Relaxed surfaces of C2Ta3Au2 (R-3m)

Miller indices refer to the conventional cell with roughly a = 3.1 Å, c = 70.3 Å. A slab's termination, or an adsorbate's site, needn't be the most stable one. Unless it was free, the lattice is the bulk crystal's, which may come from another functional.

A (0001) slab (4 Au, 4 C and 6 Ta atoms), relaxed in r2SCAN with the first 8 atoms held:
14
Lattice="3.1277 0 0 -1.5639 2.7087 0 0 0 36.0001" pbc="T T F"
Ta 1.564 0.903 12.082
Au 0 0 14.258
Au 0 1.806 16.527
Ta 1.564 0.903 18.721
C 0 1.806 19.923
Ta 0 0 21.203
C 1.564 0.903 22.539
Ta 0 1.806 23.874
Au 0 0 7.475
Ta 0 1.806 9.628
C 0 0 10.858
C 0 0 25.157
Ta 1.564 0.903 26.355
Au 0 0 28.532
